Relaxed surfaces of BiCaNaO4 (Imma)

Miller indices refer to the conventional cell with roughly a = 6.9 Å, b = 6.6 Å, c = 9.4 Å. A slab's termination, or an adsorbate's site, needn't be the most stable one. Unless it was free, the lattice is the bulk crystal's, which may come from another functional.

A (110) slab (12 Bi, 12 Ca, 12 Na and 48 O atoms), relaxed in r2SCAN with the first 30 atoms held:
84
Lattice="6.7692 0 0 0.12 13.5378 0 0 0 29.3076" pbc="T T F"
Na 3.479 1.375 12.273
Na 3.539 8.144 12.273
O 1.812 4.976 13.272
O 1.872 11.745 13.272
O 5.668 5.046 13.375
O 5.728 11.815 13.375
Ca 0.256 3.156 13.463
Bi 0.286 6.541 13.463
Ca 0.316 9.925 13.463
Bi 0.346 13.309 13.463
O 1.614 1.266 13.551
O 1.674 8.035 13.551
O 5.47 1.336 13.654
O 5.53 8.105 13.654
Na 3.803 4.937 14.654
Na 3.863 11.706 14.654
O 0.217 6.636 15.654
O 0.277 13.405 15.654
Ca 1.99 1.407 15.844
Bi 5.375 1.407 15.844
O 0.113 2.781 15.757
Ca 2.05 8.176 15.844
Bi 5.435 8.176 15.844
O 0.173 9.55 15.757
O 3.868 0.033 15.932
O 3.928 6.802 15.932
O 3.824 2.946 16.035
O 3.884 9.715 16.035
Na 0.237 4.645 17.035
Na 0.297 11.414 17.035
O 2.197 1.815 8.226
Na 0.209 10.335 8.314
O 2.151 8.587 8.449
O 4.944 11.429 8.647
Ca 3.583 13.441 8.636
O 4.874 4.676 8.688
Ca 3.545 6.613 8.651
O 5.055 8.439 8.833
O 4.934 1.619 8.901
Bi 3.57 3.12 8.907
O 2.115 11.506 8.931
Na 0.203 2.618 9.01
O 2.041 4.733 8.969
Bi 3.621 9.89 8.961
Na 0.355 8.229 10.015
O 3.4 6.323 10.914
O 3.46 13.074 10.908
O 3.459 3.384 11.032
O 3.523 10.166 11.044
O 0.389 3.56 11.147
Bi 1.909 4.912 11.095
Ca 5.298 4.936 11.06
O 0.439 10.308 11.061
Bi 1.945 11.721 11.1
Ca 5.357 11.782 11.065
O 0.351 6.443 11.305
O 0.427 13.198 11.309
O 5.246 1.465 18.004
O 5.372 8.27 18.032
O 2.34 1.534 18.176
Bi 3.75 3.032 18.202
O 2.456 8.315 18.162
Bi 3.851 9.812 18.224
Ca 3.859 13.196 18.214
O 2.245 4.599 18.268
Ca 3.864 6.462 18.314
O 2.298 11.4 18.253
O 5.167 4.492 18.397
O 5.224 11.341 18.362
Na 0.306 1.471 19.247
Na 0.657 8.19 19.65
O 3.588 3.089 20.34
O 3.663 10.064 20.339
Bi 1.954 4.684 20.37
O 0.421 6 20.372
Bi 2.041 11.517 20.353
O 0.643 13.029 20.45
Ca 5.56 11.542 20.636
O 3.59 12.861 20.635
Ca 5.471 4.551 20.681
O 3.55 5.887 20.654
O 0.694 3.172 20.893
O 0.632 10.188 20.871
Na 2.306 1.28 21.036

A (101) slab (8 Bi, 8 Ca, 8 Na and 32 O atoms), relaxed in r2SCAN:
56
Lattice="6.7692 0 0 0.2864 11.5545 0 0 0 26.1801" pbc="T T F"
Ca 3.361 0.111 7.652
Na 3.534 7.707 8.698
O 3.762 9.913 8.912
O 4.858 0.83 9.064
O 1.988 0.921 9.064
O 6.812 9.526 9.139
O 3.275 3.666 9.196
O 1.688 6.64 9.243
O 5.399 6.801 9.222
O 0.244 3.925 9.261
Na 6.786 1.809 9.719
Ca 5.126 4.774 10.173
Bi 5.295 10.515 10.243
Bi 3.343 1.893 10.339
Bi 1.709 4.781 10.28
Bi 6.876 7.612 10.272
Ca 1.892 10.478 10.269
O 6.807 11.371 11.373
O 3.728 11.518 11.365
O 4.838 2.721 11.469
O 3.228 5.386 11.501
O 0.159 5.801 11.486
O 1.449 8.594 11.491
O 5.291 8.797 11.476
O 1.843 2.763 11.554
Na 3.319 7.532 12.33
Na 6.626 1.802 12.543
Ca 3.44 3.75 13.099
Ca 6.87 9.631 13.081
Na 3.399 0.025 13.637
Na 0.222 5.849 13.85
O 1.699 10.618 14.626
O 5.019 4.583 14.704
O 2.092 4.787 14.689
O 3.382 7.58 14.694
O 0.313 7.995 14.679
O 5.473 10.659 14.711
O 6.583 1.863 14.815
O 3.504 2.01 14.808
Bi 6.967 11.488 15.841
Ca 1.65 2.903 15.911
Bi 5.015 2.866 15.937
Bi 3.435 5.768 15.908
Bi 1.832 8.599 15.901
Ca 5.184 8.606 16.008
Na 3.238 0.017 16.461
O 1.853 6.741 16.937
O 3.297 9.456 16.919
O 3.499 3.855 17.042
O 4.912 6.58 16.958
O 0.266 9.715 16.984
O 1.267 0.905 17.117
O 5.166 0.996 17.116
O 6.548 3.467 17.268
Na 6.776 5.673 17.482
Ca 6.663 1.715 18.528

A (110) slab (6 Bi, 6 Ca, 6 Na and 24 O atoms), relaxed in r2SCAN with the first 14 atoms held:
42
Lattice="6.7692 0 0 -0.06 6.7689 0 0 0 28.3078" pbc="T T F"
O 3.373 3.428 12.273
O 0.46 3.358 12.375
Bi 1.847 1.864 12.463
Ca 1.817 5.248 12.463
O 3.234 0.369 12.551
O 0.321 0.299 12.654
Na 5.364 3.467 13.654
O 1.777 1.768 14.654
Bi 0.226 0.228 14.845
Ca 3.611 0.228 14.845
O 1.673 5.623 14.757
O 5.489 1.602 14.932
O 5.385 5.458 15.035
Na 1.798 3.759 16.035
O 3.719 6.719 7.396
Ca 5.061 1.873 7.599
O 6.369 3.822 7.679
O 6.498 0.146 8.045
O 3.603 3.744 7.986
Bi 5.105 5.381 7.967
Na 1.81 6.651 8.69
O 4.963 2.143 9.918
Ca 0.112 3.462 9.98
Bi 3.459 3.511 10.083
O 5.013 5.046 10.078
O 1.943 4.883 10.2
O 1.922 1.945 10.313
Na 5.122 0.308 11.205
O 0.099 0.152 17.045
Ca 5.394 1.979 17.197
Bi 5.339 5.359 17.198
O 3.991 0.097 17.276
O 3.809 3.779 17.306
O -0.027 3.864 17.404
Na 1.916 0.152 18.291
Bi 3.58 3.665 19.402
O 5.198 5.191 19.387
O 2.14 2.202 19.509
Ca 0.329 3.7 19.643
O 5.156 2.34 19.657
Na 4.033 0.316 19.944
O 2.235 5.131 19.876

A (112) slab (8 Bi, 8 Ca, 8 Na and 32 O atoms), relaxed in r2SCAN with the first 24 atoms held:
56
Lattice="6.7692 0 0 -0.2264 9.5278 0 0 0 27.3777" pbc="T T F"
O 1.265 9.519 11.066
Bi 1.561 2.179 11.214
Ca 4.832 6.943 11.214
O 1.631 4.367 11.362
O 4.688 4.641 11.534
O 0.173 2.231 12.71
Na 5.077 0.95 12.788
O 3.087 2.332 12.782
Bi 3.181 4.521 12.905
Ca 6.566 4.521 12.905
O 3.276 6.709 13.029
Na 1.285 8.091 13.023
O 6.189 6.81 13.101
O 1.674 4.4 14.277
O 4.732 4.674 14.449
Ca 1.531 2.098 14.597
Bi 4.802 6.862 14.597
O 4.872 9.05 14.745
O 1.161 9.324 14.917
O 3.415 6.914 16.094
Na 1.55 5.633 16.171
O 6.328 7.015 16.166
Ca 3.038 9.203 16.289
Bi 6.423 9.203 16.289
O 0.913 4.669 7.581
Ca 1.169 2.427 7.928
O 6.408 4.2 7.863
Bi 5.05 7 7.86
O 4.966 9.123 7.995
O 1.317 0.118 8.118
O 3.521 6.95 9.22
Ca 3.034 9.33 9.348
O 6.457 7.197 9.447
Na 1.572 5.821 9.492
O 2.81 2.2 9.571
Bi 6.446 9.393 9.563
O 6.701 2.016 9.77
Na 4.824 3.274 9.788
O 4.87 9.245 10.851
O -0.038 1.846 16.403
Na 4.751 3.241 16.36
O 2.869 1.951 16.476
O 4.913 9.122 17.658
O 1.189 9.347 17.834
Bi 1.496 1.985 18.019
O 1.581 4.187 18.049
Ca 4.788 6.864 18.113
O 4.744 4.486 18.24
Na 4.986 1.123 19.229
O 2.871 6.512 19.342
O 3.054 2.212 19.431
O 0.109 2.19 19.473
Ca 6.572 4.447 19.479
Bi 3.13 4.456 19.471
Na 1.162 7.906 19.612
O 6.243 6.537 19.786

A (211) slab (8 Bi, 8 Ca, 8 Na and 32 O atoms), relaxed in r2SCAN with the first 22 atoms held:
56
Lattice="6.7692 0 0 -3.1814 11.1115 0 0 0 26.5619" pbc="T T F"
Bi 1.847 1.378 11.301
Ca 5.232 1.378 11.301
Ca 0.256 6.934 11.301
Na 3.803 9.054 11.613
O 0.217 11.017 11.788
O 0.34 0.175 11.969
O 1.614 5.264 12.19
O -1.3 5.371 12.253
Bi 0.226 3.876 12.751
O 1.752 2.381 13.249
O 5.608 2.488 13.312
O 0.113 7.578 13.533
O 3.824 7.847 13.714
Na 0.237 9.81 13.89
Ca 0.196 0.818 14.202
Bi -1.394 6.374 14.202
Ca 1.99 6.374 14.202
Na 3.743 2.938 14.514
O 0.157 4.901 14.689
O 3.868 5.17 14.87
O -1.628 10.26 15.091
O 2.228 10.367 15.154
O 1.211 2.21 7.657
O 3.488 8.697 7.657
O 0.476 8.92 8.026
Na 0.059 0.05 8.066
Ca 3.189 1.811 8.3
Ca -1.423 7.521 8.367
Bi 2.113 7.582 8.616
Na 0.734 4.003 8.883
O 0.532 6.276 8.94
O 3.565 6.228 9.12
O 4.79 0.325 9.223
O 1.917 0.266 9.436
Bi 0.299 9.98 9.869
O -1.085 8.547 10.398
O 3.293 2.597 10.501
O 1.837 8.543 10.5
O 0.284 2.86 10.848
Na 3.523 4.861 10.999
Bi 3.728 8.879 15.626
O -1.513 7.393 16.132
O 2.359 7.458 16.226
O 0.048 1.426 16.505
O 3.757 1.705 16.575
Na 0.398 3.702 16.789
Ca 1.933 0.182 17.093
Ca 3.748 5.862 17.101
Na 0.419 8.07 17.114
Bi 5.318 0.173 17.172
O 3.7 9.85 17.548
O 0.575 10.163 17.711
O 5.332 4.418 17.844
O 2.41 4.114 17.902
Bi 4.049 2.949 18.247
O 5.159 1.36 18.997
